Relaxed point defects in Ag2HgSiTeS3 (Cm)

Each is one defect in a periodic cell, named by the atoms that it adds and removes. Nearby atoms may have rearranged, and its site needn't be the most stable one. Unless it was free, the lattice is the bulk crystal's, which may come from another functional.

One interstitial Ni atom (Ag12Hg6NiS18Si6Te6, charge +2, atomic moments summing to 1.7 μB), loosely relaxed in r2SCAN+rVV10:
49
Lattice="8.1116 -3.9448 -5.8036 -8.35 3.9448 -5.8947 8.2308 7.8897 0.0456" pbc="T T T"
S 6.159 6.412 -10.409
S 1.905 2.314 -10.311
Si 1.658 3.991 -9.009
Si 5.854 8.062 -9.036
Hg 1.659 0.125 -8.887
Hg 5.382 4.708 -8.818
S 8.112 4.109 -7.859
S 4.048 -0.129 -7.753
S -0.071 3.926 -7.796
S 4.111 7.837 -7.836
Te 7.673 0.246 -7.359
Te -4.705 3.897 -7.303
Te 7.674 7.984 -7.283
Te -0.628 8.074 -7.274
Te 3.465 3.793 -7.219
Te 11.742 3.907 -7.194
Ag -0.194 5.65 -6.019
Ag -4.084 6.312 -5.952
Ag 4.473 1.442 -5.874
Ag 4.304 9.368 -5.888
Ag 0.341 10.407 -5.944
Ag 8.275 -2.222 -5.819
Ag 0.174 2.415 -5.803
Ag 8.476 2.713 -5.763
Ag 8.114 5.693 -5.771
Ag 3.861 6.194 -5.827
Ag 4.079 -1.68 -5.747
Ag 12.477 1.533 -5.738
S 2.182 1.619 -4.526
S 5.958 5.704 -4.45
S 6.149 -2.052 -4.418
S 10.327 1.759 -4.352
S -2.009 2.115 -4.45
S 6.287 2.281 -4.412
S -2.238 5.581 -4.37
S 10.149 6.14 -4.366
S 2.185 9.72 -4.436
S 1.767 6.247 -4.283
Ni -0.36 6.19 -3.329
Si 1.824 -0.025 -3.177
Si -2.373 3.778 -3.204
Si 5.925 3.996 -3.18
Si 1.866 8.067 -3.151
Hg 5.849 0.153 -2.946
Hg 1.818 3.494 -2.879
Hg 9.998 3.953 -2.875
Hg 5.842 7.824 -2.912
S 0.064 0.178 -1.983
S 4.189 3.985 -1.952

One interstitial Ni atom (Ag12Hg6NiS18Si6Te6, charge +4), loosely relaxed in r2SCAN+rVV10:
49
Lattice="8.1116 -3.9448 -5.8036 -8.35 3.9448 -5.8947 8.2308 7.8897 0.0456" pbc="T T T"
S 6.119 6.422 -10.476
S 1.962 2.316 -10.265
Si 5.885 8.058 -9.083
Si 1.64 4.01 -8.984
Hg 5.323 4.733 -8.873
Hg 1.738 0.148 -8.849
S 8.1 3.997 -7.949
S 4.114 7.83 -7.931
S 4.074 -0.146 -7.703
S -0.063 3.919 -7.711
Te 7.758 0.109 -7.456
Te -4.704 3.928 -7.313
Te 7.71 7.855 -7.305
Te -0.543 8.015 -7.311
Te 3.473 3.884 -7.207
Te 11.756 4.008 -7.159
Ag 4.017 9.335 -6.008
Ag 0.233 10.397 -6.027
Ag 4.336 1.518 -5.864
Ag 8.259 2.522 -5.896
Ag 8.056 5.489 -5.886
Ag -0.15 5.672 -5.944
Ag 3.874 6.303 -5.861
Ag 8.394 -2.272 -5.836
Ag -0.027 2.293 -5.822
Ag -3.961 6.234 -5.803
Ag 12.347 1.648 -5.748
Ag 4.108 -1.627 -5.644
S 2.07 1.65 -4.574
S -2.203 2.075 -4.534
S 2.085 9.744 -4.463
S 6.244 -2.045 -4.44
S 10.198 1.738 -4.401
S 6.209 2.249 -4.392
S 5.979 5.681 -4.443
S 10.102 6.184 -4.427
S -2.1 5.572 -4.194
S 1.87 6.223 -4.221
Ni -0.165 6.004 -3.305
Si 1.81 0.012 -3.217
Si -2.394 3.679 -3.207
Si 5.966 3.975 -3.167
Si 1.886 8.104 -3.165
Hg 10.002 3.967 -3.049
Hg 5.826 7.794 -2.973
Hg 5.9 0.103 -2.92
Hg 2.072 3.529 -2.905
S 0.044 0.203 -2.01
S 4.301 3.948 -1.822

One interstitial Ni atom (Ag12Hg6NiS18Si6Te6), loosely relaxed in r2SCAN+rVV10:
49
Lattice="8.1116 -3.9448 -5.8036 -8.35 3.9448 -5.8947 8.2308 7.8897 0.0456" pbc="T T T"
S 2.004 2.212 -10.19
S 5.984 6.161 -10.204
Si 1.683 3.92 -8.955
Si 5.656 -0.015 -8.888
Si 5.77 7.866 -8.927
Hg 5.671 3.973 -8.74
Hg 1.597 7.655 -8.745
Hg 1.579 0.146 -8.586
S -0.086 3.836 -7.792
S 8.131 3.92 -7.761
S 4.025 7.862 -7.728
S 3.977 0.05 -7.591
Te -4.678 3.922 -7.344
Te 7.533 -0.209 -7.212
Te 11.655 3.876 -7.245
Te -0.62 7.96 -7.21
Te 3.454 3.978 -7.143
Te 7.526 8.026 -7.1
Ag 8.421 2.151 -5.988
Ag -4.056 6.366 -5.991
Ag -0.229 5.497 -5.925
Ag 8.387 5.624 -5.937
Ag -0.032 10.403 -5.933
Ag 4.203 -1.736 -5.839
Ag 12.454 1.461 -5.842
Ag 4.316 6.322 -5.752
Ag 4.004 9.5 -5.805
Ag 8.445 -2.471 -5.695
Ag 4.332 1.704 -5.705
Ag -0.025 2.574 -5.537
S 1.943 6.615 -4.714
S 2.027 1.393 -4.525
S 6.177 -2.305 -4.399
S 10.287 1.65 -4.366
S -2.28 2.23 -4.372
S 6.318 2.239 -4.359
S 6.253 5.624 -4.402
S -2.213 5.654 -4.344
S 10.293 5.862 -4.337
S 1.906 9.882 -4.329
Hg 1.527 4.417 -3.609
Si 1.895 -0.26 -3.232
Si 1.733 8.097 -3.193
Hg 5.869 -0.044 -3.067
Si 5.931 3.941 -3.106
Hg 5.74 7.789 -3.045
Ni 0.815 2.23 -2.868
S 0.092 0.162 -2.124
S 4.094 3.946 -2.091

One interstitial Ni atom (Ag12Hg6NiS18Si6Te6, charge +1, atomic moments summing to 0.9 μB), loosely relaxed in r2SCAN+rVV10:
49
Lattice="8.1116 -3.9448 -5.8036 -8.35 3.9448 -5.8947 8.2308 7.8897 0.0456" pbc="T T T"
S 6.063 6.382 -10.428
S 1.837 2.282 -10.24
Si 5.818 8.035 -9.076
Si 1.625 3.984 -8.965
Hg 1.654 -0.006 -8.887
Ni 7.166 2.427 -8.889
Hg 5.492 4.432 -8.925
S 4.067 7.894 -7.892
S 4.047 -0.109 -7.836
S 8.273 3.943 -7.842
S -0.07 4.031 -7.694
Te 7.61 0.227 -7.449
Te -4.747 3.981 -7.284
Te -0.622 7.919 -7.259
Te 7.636 7.872 -7.317
Te 3.451 3.898 -7.226
Te 11.796 3.939 -7.174
Ag 4.29 6.304 -5.96
Ag 0.205 10.299 -5.953
Ag 8.263 -2.171 -5.855
Ag 4.295 1.51 -5.937
Ag 0.089 2.287 -5.888
Ag 4.212 9.447 -5.939
Ag 4.14 -1.592 -5.779
Ag 12.366 1.537 -5.773
Ag 8.238 5.527 -5.85
Ag -4.172 6.407 -5.842
Ag 8.326 2.537 -5.698
Ag 0.111 5.657 -5.71
S -2.195 5.421 -4.604
S 2.101 1.7 -4.501
S -2.072 2.012 -4.485
S 2.18 6.189 -4.456
S 2.108 9.61 -4.469
S 6.159 -2.045 -4.401
S 6.154 2.22 -4.402
S 6.158 5.64 -4.406
S 10.197 6.208 -4.388
S 10.264 1.74 -4.334
Si -2.379 3.736 -3.306
Si 1.819 0.04 -3.178
Si 1.959 7.901 -3.207
Hg 1.799 3.878 -3.119
Si 5.924 3.93 -3.146
Hg 9.951 4.016 -2.932
Hg 5.907 7.759 -2.909
Hg 5.898 0.1 -2.826
S 4.17 3.949 -1.961
S 0.085 0.154 -1.944

One interstitial Ni atom (Ag12Hg6NiS18Si6Te6, charge +3, atomic moments summing to 1 μB), loosely relaxed in r2SCAN+rVV10:
49
Lattice="8.1116 -3.9448 -5.8036 -8.35 3.9448 -5.8947 8.2308 7.8897 0.0456" pbc="T T T"
S 6.105 6.394 -10.433
S 1.913 2.273 -10.292
Si 5.846 8.041 -9.053
Si 1.664 3.97 -9.017
Hg 1.677 0.098 -8.877
Hg 5.418 4.635 -8.848
S 8.15 4.033 -7.879
S 4.085 7.858 -7.865
S 4.066 -0.127 -7.762
S -0.051 3.897 -7.77
Te 7.686 0.167 -7.368
Te -4.706 3.926 -7.309
Te 7.675 7.877 -7.292
Te -0.582 8.004 -7.305
Te 3.485 3.842 -7.229
Te 11.783 3.975 -7.184
Ag -0.163 5.614 -6.006
Ag 0.246 10.364 -5.954
Ag 4.326 1.473 -5.878
Ag 0.074 2.304 -5.85
Ag -4.085 6.309 -5.895
Ag 3.951 6.26 -5.873
Ag 4.183 9.388 -5.941
Ag 8.303 -2.278 -5.833
Ag 12.354 1.617 -5.754
Ag 8.296 2.577 -5.801
Ag 8.114 5.549 -5.803
Ag 4.118 -1.607 -5.731
S 2.105 1.655 -4.526
S -2.088 2.108 -4.5
S 2.132 9.714 -4.454
S 6.183 -2.074 -4.428
S 10.235 1.736 -4.38
S 6.189 2.259 -4.395
S -2.181 5.581 -4.358
S 5.996 5.691 -4.438
S 10.158 6.164 -4.414
S 1.855 6.226 -4.298
Ni -0.269 6.094 -3.326
Si 1.825 -0.012 -3.203
Si -2.356 3.766 -3.229
Si 5.939 3.984 -3.168
Si 1.893 8.049 -3.177
Hg 9.994 3.967 -2.985
Hg 5.878 7.837 -2.971
Hg 5.887 0.101 -2.928
Hg 1.917 3.582 -2.891
S 0.075 0.134 -1.988
S 4.233 3.991 -1.883
